Relaxed structures from a DFT study of As substituting for Si at the (101) twin boundary in MnP-type NiSi

They can include metastable forms and reference structures, such as a clean host or a free molecule. Learned potentials proposed many of the starting structures, and made any amorphous part.

A periodic cell (AsNi112Si111), relaxed in r2SCAN with the first 40 atoms held:
224
Lattice="6.6893 7.5588 0 -6.6893 7.5588 0 0 0 26.6576" pbc="T T T"
Si -4.18 5.128 0.208
Si 2.509 5.129 0.208
Si -0.836 4.463 0.3
Ni -2.244 6.385 0.345
Ni 0.572 6.385 0.345
Ni 4.445 6.385 0.345
Si -0.836 12.023 0.3
Ni 0.572 13.943 0.345
Ni -2.636 4.137 1.7
Ni 0.964 4.137 1.699
Ni -2.636 11.696 1.7
Ni 0.964 11.696 1.699
Si 0.841 1.821 1.822
Ni -4.182 7.773 1.778
Ni 2.507 7.773 1.778
Si -2.514 9.378 1.822
Si 0.841 9.38 1.822
Si 4.175 9.378 1.822
Ni -0.835 7.816 1.908
Ni 5.854 7.816 1.908
Ni -0.835 4.036 24.75
Ni -0.835 11.595 24.75
Si -2.514 5.599 24.836
Si 0.841 5.6 24.835
Si 4.175 5.599 24.836
Si 0.841 13.159 24.835
Ni 2.507 3.994 24.88
Ni 2.507 11.553 24.88
Ni -5.725 7.917 24.958
Ni -2.636 7.916 24.958
Ni 0.964 7.916 24.958
Ni 4.053 7.916 24.958
Ni -2.244 2.605 26.313
Ni 0.572 2.605 26.313
Ni -2.244 10.165 26.313
Ni 0.572 10.164 26.313
Si -0.836 8.243 26.357
Si 5.853 8.243 26.357
Si -4.18 8.908 26.449
Si 2.509 8.908 26.449
Si -2.506 6.303 2.583
Si 0.83 6.301 2.583
Si 4.182 6.303 2.583
Si 0.832 13.861 2.584
Si -0.837 4.367 3.191
Si -0.836 11.925 3.187
Si 2.507 4.402 3.314
Si 2.507 11.961 3.315
Si -4.184 8.861 3.825
Si 2.507 8.86 3.826
Si -0.838 1.301 3.884
Si -0.837 8.86 3.883
Ni -2.506 2.864 4.027
Ni 0.829 2.865 4.025
Ni -2.506 10.422 4.023
Ni 0.831 10.423 4.023
Ni -4.183 6.609 4.132
Ni -0.837 6.573 4.137
Ni 2.504 6.608 4.131
Ni -0.837 14.132 4.136
Ni -0.836 4.363 5.499
Ni 2.506 4.364 5.542
Ni -5.849 8.214 5.457
Ni -2.516 8.208 5.451
Ni 0.842 8.211 5.455
Ni 4.173 8.21 5.456
Ni -0.835 11.92 5.491
Ni 2.508 11.922 5.544
Si -2.507 5.944 5.676
Si 4.179 5.944 5.671
Si 0.833 5.952 5.689
Si 0.837 13.511 5.685
Si -2.509 2.854 6.295
Si 0.831 2.86 6.295
Si -2.509 10.409 6.288
Si 0.834 10.414 6.292
Si -4.184 8.489 7.023
Si -0.835 8.482 7.019
Si 2.502 8.488 7.028
Si 5.855 8.491 7.022
Si -0.839 5.39 7.628
Si 2.504 5.4 7.648
Si -0.836 12.944 7.605
Si -4.187 5.398 7.651
Ni -5.864 6.979 7.821
Ni -2.512 6.977 7.783
Ni 0.83 6.977 7.82
Ni 4.186 6.979 7.78
Ni -0.844 3.127 7.867
Ni 2.509 3.133 7.865
Ni -0.843 10.687 7.854
Ni 2.509 10.692 7.871
Ni -2.498 4.736 9.191
Ni 4.166 4.74 9.174
Ni 0.824 4.768 9.184
Ni 0.845 12.327 9.178
Ni -4.175 8.482 9.286
Ni -0.832 8.472 9.292
Ni 2.487 8.487 9.294
Ni 5.859 8.48 9.297
Si 0.838 2.485 9.443
Si 0.827 10.039 9.44
Si -2.508 10.035 9.473
Si 4.177 10.042 9.495
Si -2.507 6.94 10.015
Si 4.157 6.993 10.002
Si -5.829 7.021 10.118
Si 0.831 6.972 10.128
Si -4.173 5.045 10.738
Si -0.832 5.041 10.748
Si 2.49 5.049 10.735
As -0.841 12.589 10.774
Ni 0.838 3.529 11.425
Ni 0.857 11.068 11.435
Si -0.841 1.974 11.512
Ni -2.509 3.571 11.541
Si -4.191 9.512 11.504
Si -0.85 9.503 11.5
Si 2.522 9.519 11.516
Ni -2.55 11.096 11.53
Ni -4.062 7.206 11.628
Ni -0.956 7.201 11.631
Ni 2.629 7.205 11.627
Ni 5.729 7.235 11.63
Ni -0.585 4.955 12.987
Ni 2.272 4.964 12.985
Si 0.837 6.871 13.041
Ni -0.59 12.539 13.037
Ni 2.256 12.514 12.985
Si -2.51 6.235 13.126
Si -5.848 6.888 13.05
Si 4.166 6.32 13.166
Si -2.509 10.022 13.541
Si 4.184 10.045 13.544
Si 0.839 3.102 13.631
Si 0.841 10.652 13.644
Ni -0.59 1.182 13.685
Ni -4.436 8.74 13.679
Ni -0.578 8.743 13.674
Ni 2.273 8.73 13.684
Ni -0.952 3.437 15.039
Ni 2.634 3.436 15.035
Ni -0.961 10.993 15.039
Ni 2.63 10.995 15.04
Ni -2.507 7.356 15.114
Si -4.178 5.753 15.152
Si -0.839 5.751 15.155
Si 2.511 5.753 15.158
Ni -5.852 7.319 15.249
Ni 0.835 7.318 15.242
Ni 4.178 7.367 15.156
Si -0.845 13.317 15.185
Si -0.829 1.275 15.928
Si -4.181 8.829 15.921
Si -0.833 8.83 15.918
Si 2.501 8.834 15.928
Si 0.84 3.203 16.534
Si 0.835 10.763 16.534
Si -2.505 3.172 16.649
Si -2.508 10.728 16.651
Si -2.506 6.269 17.162
Si 0.835 6.271 17.218
Si 4.179 6.267 17.185
Si 0.838 13.829 17.223
Ni -0.829 4.707 17.363
Ni 2.502 4.706 17.365
Ni -0.83 12.264 17.368
Ni 2.506 12.267 17.362
Ni 0.84 0.997 17.477
Ni -2.505 8.521 17.468
Ni 4.182 8.525 17.475
Ni 0.831 8.556 17.476
Ni 0.835 3.205 18.839
Ni -4.173 6.917 18.791
Ni -0.843 6.914 18.794
Ni 2.509 6.918 18.793
Ni 5.85 6.915 18.799
Ni 0.833 10.765 18.839
Ni -2.508 3.205 18.878
Ni -2.508 10.766 18.878
Si -0.834 1.616 19.029
Si -4.18 9.183 19.015
Si -0.837 9.175 19.029
Si 2.504 9.184 19.015
Si -0.833 4.709 19.634
Si 2.505 4.716 19.632
Si -0.833 12.269 19.639
Si 2.507 12.274 19.629
Si -5.854 6.642 20.363
Si -2.505 6.635 20.367
Si 0.83 6.642 20.363
Si 4.182 6.638 20.366
Si 0.836 2.176 20.969
Si -2.507 9.729 20.982
Si 0.835 9.736 20.969
Si 4.183 9.727 20.982
Ni -4.18 8.146 21.118
Ni 2.508 8.146 21.118
Ni -2.514 4.433 21.206
Ni 0.841 4.437 21.202
Ni -0.835 8.147 21.16
Ni 5.856 8.147 21.159
Ni -2.515 11.994 21.206
Ni 0.844 11.996 21.202
Ni -0.836 2.795 22.521
Ni 2.507 2.831 22.527
Ni -0.836 10.355 22.521
Ni 2.507 10.39 22.527
Ni -5.858 6.646 22.633
Ni -2.505 6.646 22.633
Ni 0.829 6.646 22.633
Ni 4.184 6.646 22.633
Si -4.181 5.082 22.831
Si -0.837 5.082 22.775
Si 2.507 5.083 22.831
Si -0.836 12.642 22.776
Si -4.182 8.183 23.344
Si 2.507 8.183 23.344
Si -0.836 8.148 23.466
Si 5.853 8.147 23.466
Si 0.832 2.523 24.074
Si -2.506 10.083 24.074
Si 0.832 10.082 24.074
Si 4.183 10.083 24.074

A periodic cell (AsNi112Si111), relaxed in r2SCAN with the first 40 atoms held:
224
Lattice="6.6893 7.5588 0 -6.6893 7.5588 0 0 0 26.6576" pbc="T T T"
Si -4.18 5.128 0.208
Si 2.509 5.129 0.208
Si -0.836 4.463 0.3
Ni -2.244 6.385 0.345
Ni 0.572 6.385 0.345
Ni 4.445 6.385 0.345
Si -0.836 12.023 0.3
Ni 0.572 13.943 0.345
Ni -2.636 4.137 1.7
Ni 0.964 4.137 1.699
Ni -2.636 11.696 1.7
Ni 0.964 11.696 1.699
Si 0.841 1.821 1.822
Ni -4.182 7.773 1.778
Ni 2.507 7.773 1.778
Si -2.514 9.378 1.822
Si 0.841 9.38 1.822
Si 4.175 9.378 1.822
Ni -0.835 7.816 1.908
Ni 5.854 7.816 1.908
Ni -0.835 4.036 24.75
Ni -0.835 11.595 24.75
Si -2.514 5.599 24.836
Si 0.841 5.6 24.835
Si 4.175 5.599 24.836
Si 0.841 13.159 24.835
Ni 2.507 3.994 24.88
Ni 2.507 11.553 24.88
Ni -5.725 7.917 24.958
Ni -2.636 7.916 24.958
Ni 0.964 7.916 24.958
Ni 4.053 7.916 24.958
Ni -2.244 2.605 26.313
Ni 0.572 2.605 26.313
Ni -2.244 10.165 26.313
Ni 0.572 10.164 26.313
Si -0.836 8.243 26.357
Si 5.853 8.243 26.357
Si -4.18 8.908 26.449
Si 2.509 8.908 26.449
Si -2.507 6.303 2.583
Si 0.831 6.301 2.584
Si 4.183 6.303 2.583
Si 0.832 13.86 2.583
Si -0.836 4.367 3.193
Si -0.836 11.925 3.192
Si 2.507 4.402 3.31
Si 2.508 11.961 3.314
Si -4.182 8.86 3.826
Si 2.508 8.86 3.827
Si -0.838 1.302 3.882
Si -0.836 8.861 3.882
Ni -2.506 2.864 4.027
Ni 0.829 2.864 4.023
Ni -2.505 10.423 4.023
Ni 0.831 10.424 4.025
Ni -4.183 6.609 4.131
Ni -0.838 6.573 4.138
Ni 2.506 6.608 4.13
Ni -0.835 14.131 4.137
Ni -0.834 4.365 5.503
Ni 2.508 4.36 5.533
Ni -5.849 8.211 5.455
Ni -2.513 8.208 5.451
Ni 0.843 8.214 5.457
Ni 4.176 8.21 5.456
Ni -0.833 11.923 5.501
Ni 2.509 11.921 5.541
Si -2.508 5.944 5.677
Si 4.184 5.944 5.672
Si 0.834 5.952 5.686
Si 0.837 13.51 5.689
Si -2.505 2.855 6.295
Si 0.83 2.855 6.292
Si -2.506 10.409 6.288
Si 0.833 10.419 6.295
Si -4.184 8.487 7.024
Si -0.834 8.482 7.018
Si 2.505 8.497 7.027
Si 5.858 8.483 7.023
Si -4.183 5.398 7.642
Si -0.834 5.391 7.639
Si 2.504 5.394 7.619
Si -0.836 12.951 7.634
Ni -5.856 6.978 7.82
Ni -2.508 6.978 7.783
Ni 0.839 6.98 7.822
Ni 4.172 6.98 7.78
Ni -0.84 3.13 7.866
Ni 2.511 3.131 7.859
Ni -0.841 10.689 7.86
Ni 2.512 10.689 7.872
Ni -2.516 4.736 9.191
Ni 0.826 4.768 9.178
Ni -2.491 12.299 9.174
Ni 0.845 12.327 9.184
Ni -0.817 0.928 9.294
Ni -4.186 8.473 9.292
Ni -0.844 8.482 9.286
Ni 2.503 8.482 9.297
Si 0.843 2.481 9.44
Si 0.831 10.044 9.443
Si -2.511 10.035 9.474
Si 4.184 10.043 9.494
Si -2.511 6.941 10.015
Si 4.203 6.992 10.002
Si -5.852 6.973 10.128
Si 0.809 7.022 10.119
Si -4.186 5.04 10.747
Si -0.845 5.047 10.739
Si -0.819 12.609 10.736
As 2.513 5.029 10.776
Ni 0.809 3.51 11.436
Ni 0.83 11.088 11.425
Si -0.855 1.96 11.516
Ni -2.511 3.572 11.541
Si -4.172 9.504 11.5
Si -0.83 9.511 11.503
Si 2.509 9.534 11.512
Ni -2.47 11.096 11.53
Ni -4.064 7.201 11.63
Ni -0.957 7.207 11.629
Ni 2.632 7.236 11.63
Ni 5.728 7.206 11.628
Ni -0.586 4.956 12.985
Ni 2.258 4.982 13.038
Si -5.857 6.872 13.04
Si 0.83 6.89 13.049
Ni -0.602 12.523 12.985
Ni 2.253 12.515 12.987
Si -2.511 6.234 13.125
Si 4.191 6.318 13.167
Si -2.51 10.021 13.541
Si 4.176 10.044 13.543
Si 0.829 3.095 13.645
Si 0.832 10.662 13.632
Ni -0.602 1.172 13.683
Ni -4.442 8.744 13.674
Ni -0.583 8.741 13.679
Ni 2.259 8.742 13.685
Ni -0.961 3.437 15.038
Ni 2.631 3.435 15.04
Ni -0.963 10.995 15.034
Ni 2.624 10.996 15.04
Ni -2.512 7.357 15.113
Si -4.182 5.753 15.154
Si -0.843 5.753 15.153
Si 2.513 5.759 15.185
Ni -5.856 7.318 15.241
Ni 0.831 7.319 15.249
Ni 4.181 7.367 15.156
Si -0.843 13.311 15.159
Si -0.83 1.276 15.927
Si -4.185 8.829 15.917
Si -0.838 8.831 15.92
Si 2.5 8.833 15.928
Si 0.835 3.205 16.534
Si 0.83 10.762 16.533
Si -2.511 3.172 16.65
Si -2.508 10.728 16.651
Si -2.511 6.269 17.162
Si 0.832 6.27 17.223
Si 4.183 6.268 17.185
Si 0.835 13.83 17.218
Ni -0.835 4.708 17.363
Ni 2.502 4.706 17.367
Ni -0.831 12.265 17.365
Ni 2.501 12.267 17.362
Ni 0.837 0.997 17.475
Ni -2.51 8.521 17.468
Ni 4.181 8.526 17.475
Ni 0.829 8.556 17.477
Ni 0.833 3.206 18.839
Ni -4.177 6.918 18.79
Ni -0.846 6.915 18.795
Ni 2.509 6.918 18.794
Ni 5.85 6.915 18.797
Ni 0.831 10.764 18.839
Ni -2.511 3.205 18.878
Ni -2.511 10.766 18.878
Si -0.836 1.617 19.029
Si -4.184 9.183 19.015
Si -0.84 9.175 19.029
Si 2.503 9.183 19.015
Si -0.836 4.709 19.634
Si 2.504 4.716 19.634
Si -0.834 12.269 19.637
Si 2.505 12.274 19.629
Si -5.855 6.642 20.363
Si -2.508 6.636 20.366
Si 0.829 6.643 20.363
Si 4.183 6.638 20.366
Si 0.835 2.177 20.969
Si -2.508 9.729 20.982
Si 0.835 9.735 20.969
Si 4.181 9.727 20.982
Ni -4.181 8.146 21.118
Ni 2.507 8.146 21.118
Ni -2.516 4.434 21.206
Ni 0.839 4.438 21.202
Ni -0.837 8.147 21.159
Ni 5.855 8.148 21.159
Ni -2.515 11.994 21.206
Ni 0.842 11.996 21.202
Ni -0.837 2.796 22.521
Ni 2.506 2.832 22.526
Ni -0.837 10.355 22.521
Ni 2.506 10.389 22.527
Ni -5.859 6.646 22.633
Ni -2.506 6.646 22.633
Ni 0.829 6.646 22.633
Ni 4.184 6.646 22.633
Si -4.182 5.082 22.831
Si -0.838 5.082 22.776
Si 2.506 5.083 22.831
Si -0.837 12.641 22.776
Si -4.182 8.184 23.344
Si 2.507 8.183 23.344
Si -0.837 8.148 23.466
Si 5.853 8.148 23.466
Si 0.832 2.523 24.074
Si -2.506 10.083 24.074
Si 0.832 10.082 24.074
Si 4.183 10.083 24.074

A periodic cell (AsNi112Si111), relaxed in r2SCAN with the first 40 atoms held:
224
Lattice="6.6893 7.5588 0 -6.6893 7.5588 0 0 0 26.6576" pbc="T T T"
Si -4.18 5.128 0.208
Si 2.509 5.129 0.208
Si -0.836 4.463 0.3
Ni -2.244 6.385 0.345
Ni 0.572 6.385 0.345
Ni 4.445 6.385 0.345
Si -0.836 12.023 0.3
Ni 0.572 13.943 0.345
Ni -2.636 4.137 1.7
Ni 0.964 4.137 1.699
Ni -2.636 11.696 1.7
Ni 0.964 11.696 1.699
Si 0.841 1.821 1.822
Ni -4.182 7.773 1.778
Ni 2.507 7.773 1.778
Si -2.514 9.378 1.822
Si 0.841 9.38 1.822
Si 4.175 9.378 1.822
Ni -0.835 7.816 1.908
Ni 5.854 7.816 1.908
Ni -0.835 4.036 24.75
Ni -0.835 11.595 24.75
Si -2.514 5.599 24.836
Si 0.841 5.6 24.835
Si 4.175 5.599 24.836
Si 0.841 13.159 24.835
Ni 2.507 3.994 24.88
Ni 2.507 11.553 24.88
Ni -5.725 7.917 24.958
Ni -2.636 7.916 24.958
Ni 0.964 7.916 24.958
Ni 4.053 7.916 24.958
Ni -2.244 2.605 26.313
Ni 0.572 2.605 26.313
Ni -2.244 10.165 26.313
Ni 0.572 10.164 26.313
Si -0.836 8.243 26.357
Si 5.853 8.243 26.357
Si -4.18 8.908 26.449
Si 2.509 8.908 26.449
Si -2.506 6.303 2.583
Si 0.829 6.301 2.583
Si 4.183 6.303 2.584
Si 0.833 13.86 2.583
Si -0.838 4.367 3.192
Si -0.835 11.925 3.188
Si 2.506 4.403 3.311
Si 2.508 11.961 3.314
Si -4.182 8.861 3.825
Si 2.507 8.86 3.827
Si -0.837 1.301 3.884
Si -0.838 8.862 3.882
Ni -2.505 2.864 4.026
Ni 0.828 2.865 4.024
Ni -2.506 10.424 4.024
Ni 0.831 10.424 4.024
Ni -4.181 6.609 4.131
Ni -0.839 6.574 4.138
Ni 2.503 6.608 4.131
Ni -0.834 14.131 4.136
Ni -0.838 4.364 5.501
Ni 2.502 4.359 5.536
Ni -5.843 8.213 5.455
Ni -2.514 8.211 5.454
Ni 0.837 8.214 5.456
Ni 4.175 8.212 5.455
Ni -0.829 11.919 5.494
Ni 2.513 11.921 5.542
Si -2.507 5.946 5.68
Si 4.182 5.938 5.661
Si 0.83 5.953 5.689
Si 0.841 13.511 5.688
Si -2.507 2.851 6.296
Si 0.832 2.858 6.295
Si -2.507 10.413 6.29
Si 0.833 10.418 6.295
Si -0.824 0.931 7.019
Si -4.184 8.488 7.03
Si -0.834 8.483 7.026
Si 2.496 8.496 7.025
Si -4.185 5.399 7.648
Si -0.835 5.392 7.635
Si 2.499 5.387 7.626
Si -0.83 12.938 7.611
Ni 4.18 6.966 7.749
Ni -5.859 6.979 7.824
Ni -2.51 6.981 7.783
Ni 0.835 6.979 7.824
Ni -0.841 3.132 7.868
Ni 2.513 3.131 7.869
Ni -0.845 10.687 7.865
Ni 2.511 10.694 7.873
Ni -2.507 4.74 9.195
Ni 4.183 4.726 9.203
Ni 0.843 4.774 9.19
Ni 0.827 12.332 9.19
Ni -0.793 0.946 9.301
Ni -4.18 8.484 9.299
Ni -0.838 8.484 9.299
Ni 2.466 8.505 9.302
Si 0.851 2.496 9.448
Si 0.819 10.054 9.448
Si -2.509 10.045 9.502
Si 4.181 10.058 9.498
Si -2.509 6.943 10.012
As 4.182 6.981 10.013
Si -5.829 6.972 10.134
Si 0.809 6.974 10.134
Si -4.182 5.041 10.745
Si -0.834 5.044 10.746
Si 2.482 5.007 10.762
Si -0.81 12.567 10.762
Ni 0.823 3.526 11.433
Ni 0.845 11.084 11.433
Si -0.838 1.967 11.526
Si -4.177 9.525 11.514
Si -0.844 9.525 11.514
Si 2.508 9.527 11.526
Ni -2.509 3.569 11.551
Ni -4.043 7.208 11.635
Ni -0.976 7.209 11.636
Ni 2.594 7.199 11.648
Ni 5.767 7.199 11.65
Ni -2.51 11.133 11.55
Ni -0.583 4.951 12.99
Ni 2.251 4.958 12.997
Si -5.839 6.872 13.043
Si 0.821 6.873 13.043
Ni -0.582 12.516 12.997
Ni 2.255 12.51 12.99
Si -2.51 6.22 13.134
Si 4.179 6.223 13.165
Si -2.509 10.01 13.541
Si 4.181 10.008 13.544
Si 0.833 3.093 13.639
Si 0.839 10.652 13.639
Ni -0.584 1.172 13.687
Ni -4.439 8.737 13.68
Ni -0.579 8.737 13.68
Ni 2.256 8.731 13.686
Ni -0.961 3.426 15.038
Ni 2.631 3.428 15.036
Ni -0.959 10.987 15.035
Ni 2.633 10.985 15.04
Ni -2.509 7.349 15.118
Ni 4.18 7.35 15.133
Si -4.176 5.742 15.158
Si -0.844 5.742 15.159
Si 2.508 5.745 15.168
Ni -5.851 7.307 15.245
Ni 0.831 7.308 15.244
Si -0.838 13.303 15.169
Si -0.831 1.261 15.926
Si -4.184 8.822 15.921
Si -0.834 8.823 15.921
Si 2.503 8.819 15.926
Si 0.835 3.196 16.532
Si 0.836 10.755 16.532
Si -2.507 10.723 16.649
Si -2.507 3.161 16.652
Si -2.508 6.263 17.167
Si 0.834 6.263 17.222
Si 4.181 6.261 17.175
Si 0.838 13.822 17.222
Ni -0.832 4.699 17.364
Ni 2.503 4.699 17.364
Ni -0.83 12.258 17.365
Ni 2.505 12.259 17.364
Ni 0.838 0.99 17.476
Ni -2.507 8.516 17.468
Ni 0.832 8.549 17.476
Ni 4.182 8.515 17.473
Ni 0.834 3.2 18.838
Ni -4.175 6.913 18.791
Ni -0.844 6.91 18.795
Ni 2.511 6.913 18.792
Ni 5.849 6.91 18.797
Ni 0.833 10.759 18.838
Ni -2.509 3.2 18.879
Ni -2.509 10.761 18.877
Si -0.835 1.612 19.028
Si -4.182 9.178 19.015
Si -0.838 9.17 19.029
Si 2.505 9.178 19.015
Si -0.834 4.705 19.635
Si 2.505 4.711 19.631
Si -0.833 12.264 19.636
Si 2.506 12.27 19.631
Si -5.855 6.638 20.362
Si -2.506 6.632 20.367
Si 0.831 6.638 20.362
Si 4.183 6.633 20.366
Si 0.836 2.173 20.969
Si -2.507 9.725 20.981
Si 0.835 9.732 20.969
Si 4.182 9.724 20.982
Ni -4.181 8.143 21.118
Ni 2.508 8.143 21.118
Ni -2.514 4.43 21.206
Ni 0.841 4.434 21.202
Ni -0.835 8.144 21.159
Ni 5.855 8.144 21.159
Ni -2.514 11.99 21.206
Ni 0.842 11.993 21.202
Ni -0.836 2.794 22.52
Ni -4.183 10.388 22.526
Ni -0.836 10.353 22.521
Ni 2.506 10.388 22.526
Ni -5.859 6.645 22.633
Ni -2.505 6.644 22.633
Ni 0.83 6.645 22.633
Ni 4.185 6.644 22.633
Si -4.182 5.081 22.831
Si -0.837 5.081 22.775
Si 2.507 5.081 22.831
Si -0.837 12.64 22.775
Si -4.182 8.182 23.344
Si 2.507 8.182 23.344
Si -0.836 8.147 23.466
Si 5.853 8.146 23.466
Si 0.832 2.523 24.074
Si -2.506 10.083 24.074
Si 0.832 10.081 24.074
Si 4.184 10.083 24.074

A periodic cell (AsNi112Si111), relaxed in r2SCAN with the first 40 atoms held:
224
Lattice="6.6893 7.5588 0 -6.6893 7.5588 0 0 0 26.6576" pbc="T T T"
Si -4.18 5.128 0.208
Si 2.509 5.129 0.208
Si -0.836 4.463 0.3
Ni -2.244 6.385 0.345
Ni 0.572 6.385 0.345
Ni 4.445 6.385 0.345
Si -0.836 12.023 0.3
Ni 0.572 13.943 0.345
Ni -2.636 4.137 1.7
Ni 0.964 4.137 1.699
Ni -2.636 11.696 1.7
Ni 0.964 11.696 1.699
Si 0.841 1.821 1.822
Ni -4.182 7.773 1.778
Ni 2.507 7.773 1.778
Si -2.514 9.378 1.822
Si 0.841 9.38 1.822
Si 4.175 9.378 1.822
Ni -0.835 7.816 1.908
Ni 5.854 7.816 1.908
Ni -0.835 4.036 24.75
Ni -0.835 11.595 24.75
Si -2.514 5.599 24.836
Si 0.841 5.6 24.835
Si 4.175 5.599 24.836
Si 0.841 13.159 24.835
Ni 2.507 3.994 24.88
Ni 2.507 11.553 24.88
Ni -5.725 7.917 24.958
Ni -2.636 7.916 24.958
Ni 0.964 7.916 24.958
Ni 4.053 7.916 24.958
Ni -2.244 2.605 26.313
Ni 0.572 2.605 26.313
Ni -2.244 10.165 26.313
Ni 0.572 10.164 26.313
Si -0.836 8.243 26.357
Si 5.853 8.243 26.357
Si -4.18 8.908 26.449
Si 2.509 8.908 26.449
Si -2.507 6.304 2.582
Si 0.832 6.302 2.583
Si 4.183 6.304 2.583
Si 0.832 13.862 2.583
Si -0.837 4.368 3.191
Si -0.837 11.927 3.19
Si 2.509 4.404 3.313
Si 2.508 11.963 3.312
Si -4.182 8.863 3.824
Si 2.507 8.862 3.826
Si -0.837 1.303 3.881
Si -0.837 8.861 3.882
Ni -2.505 2.866 4.023
Ni 0.83 2.867 4.024
Ni -2.505 10.425 4.023
Ni 0.83 10.425 4.022
Ni -4.181 6.611 4.129
Ni -0.839 6.573 4.136
Ni 2.508 6.61 4.13
Ni -0.839 14.133 4.135
Ni -0.836 4.367 5.498
Ni 2.51 4.367 5.54
Ni -5.847 8.215 5.45
Ni -2.516 8.216 5.453
Ni 0.842 8.213 5.45
Ni 4.176 8.216 5.453
Ni -0.835 11.925 5.496
Ni 2.509 11.924 5.537
Si 0.835 5.948 5.674
Si -2.508 5.954 5.685
Si 4.184 5.954 5.685
Si 0.836 13.507 5.673
Si -2.507 2.862 6.292
Si 0.832 2.858 6.292
Si -2.505 10.421 6.293
Si 0.832 10.415 6.289
Si -4.179 8.496 7.024
Si -0.841 8.488 7.019
Si 2.512 8.494 7.024
Si 5.85 8.489 7.018
Si -4.184 5.401 7.638
Si -0.84 5.396 7.63
Si 2.508 5.404 7.643
Si -0.837 12.953 7.625
Ni -5.856 6.984 7.777
Ni -2.512 6.984 7.812
Ni 0.833 6.984 7.777
Ni 4.181 6.984 7.812
Ni -0.836 3.136 7.859
Ni 2.505 3.139 7.864
Ni -0.833 10.692 7.861
Ni 2.502 10.694 7.864
Ni 0.834 4.746 9.189
Ni -2.512 4.774 9.178
Ni 4.187 4.774 9.178
Ni 0.835 12.303 9.184
Ni -4.177 8.486 9.289
Ni -0.841 8.489 9.289
Ni 2.514 8.49 9.289
Ni 5.848 8.485 9.288
Si -2.511 10.051 9.442
Si 4.183 10.05 9.441
Si 0.835 2.487 9.476
Si 0.835 10.046 9.487
Si -5.855 6.949 10.005
Si 0.835 6.958 10.004
Si -2.528 6.981 10.109
Si 4.2 6.981 10.109
Si -4.177 5.05 10.736
Si 2.521 5.049 10.727
Si -0.85 5.051 10.727
Si -0.84 12.609 10.736
Ni -2.5 3.543 11.421
Ni -2.518 11.102 11.421
Si -0.831 1.968 11.503
Ni 0.833 3.565 11.51
Si -4.191 9.528 11.504
Si -0.84 9.546 11.499
Si 2.509 9.547 11.5
Ni 0.834 11.145 11.513
Ni -4.308 7.215 11.621
Ni -0.773 7.234 11.588
Ni 2.444 7.234 11.588
Ni 5.979 7.215 11.622
Ni -3.952 4.957 12.981
Ni -1.076 4.962 12.985
Ni 2.746 4.96 12.984
Si -2.529 6.877 13.042
Si 4.199 6.876 13.042
Ni -1.065 12.516 12.981
As 0.836 6.387 13.117
Si 0.836 13.846 13.134
Si 0.836 2.508 13.525
Si 0.837 10.111 13.52
Si -2.501 3.101 13.621
Si -2.518 10.66 13.621
Ni -3.947 8.739 13.678
Ni 5.619 8.739 13.678
Ni -1.085 8.76 13.668
Ni 2.757 8.76 13.669
Ni -0.718 3.428 15.041
Ni 2.389 3.428 15.042
Ni -0.727 10.993 15.037
Ni 2.399 10.993 15.037
Ni -5.855 7.352 15.135
Si -4.186 5.749 15.152
Si -0.86 5.721 15.21
Si 2.529 5.722 15.209
Ni -2.504 7.312 15.239
Ni 0.834 7.337 15.188
Ni 4.175 7.311 15.239
Si -0.834 13.307 15.153
Si -0.842 1.262 15.921
Si -4.176 8.82 15.922
Si -0.84 8.825 15.915
Si 2.512 8.824 15.916
Si -2.51 3.19 16.54
Si -2.507 10.749 16.539
Si 0.835 10.719 16.642
Si 0.835 3.16 16.655
Si 0.835 6.24 17.194
Si -2.513 6.261 17.224
Si 4.185 6.261 17.224
Si 0.835 13.819 17.169
Ni -0.852 4.683 17.383
Ni 2.523 4.683 17.383
Ni -0.838 12.256 17.363
Ni 2.51 12.256 17.363
Ni 0.834 0.955 17.472
Ni -2.505 8.546 17.475
Ni 0.835 8.512 17.469
Ni 4.18 8.545 17.475
Ni -2.514 3.194 18.843
Ni -4.188 6.91 18.792
Ni -0.834 6.902 18.802
Ni 2.504 6.905 18.797
Ni 5.858 6.907 18.797
Ni -2.505 10.753 18.843
Ni 0.833 3.197 18.882
Ni 0.833 10.755 18.874
Si -0.84 1.609 19.029
Si -4.181 9.175 19.016
Si -0.837 9.164 19.027
Si 2.505 9.171 19.015
Si -0.844 4.697 19.648
Si 2.515 4.704 19.644
Si -0.837 12.26 19.635
Si 2.508 12.266 19.63
Si -5.857 6.63 20.368
Si -2.509 6.634 20.365
Si 0.833 6.627 20.369
Si 4.185 6.634 20.365
Si 0.836 2.162 20.984
Si -2.505 9.727 20.97
Si 0.836 9.722 20.98
Si 4.18 9.728 20.97
Ni -4.179 8.14 21.119
Ni 2.509 8.138 21.119
Ni -2.52 4.43 21.206
Ni 0.841 4.427 21.211
Ni -0.835 8.14 21.16
Ni 5.852 8.141 21.161
Ni -2.509 11.989 21.206
Ni 0.842 11.988 21.208
Ni -0.84 2.792 22.521
Ni -4.179 10.387 22.527
Ni -0.838 10.35 22.521
Ni 2.507 10.386 22.527
Ni -5.859 6.644 22.634
Ni -2.506 6.643 22.635
Ni 0.83 6.642 22.635
Ni 4.185 6.643 22.635
Si -4.183 5.08 22.832
Si -0.839 5.08 22.775
Si 2.509 5.08 22.832
Si -0.836 12.638 22.776
Si -4.181 8.182 23.345
Si 2.508 8.181 23.345
Si -0.837 8.145 23.467
Si 5.852 8.146 23.468
Si 0.832 2.523 24.073
Si -2.505 10.082 24.075
Si 0.832 10.08 24.074
Si 4.182 10.082 24.075
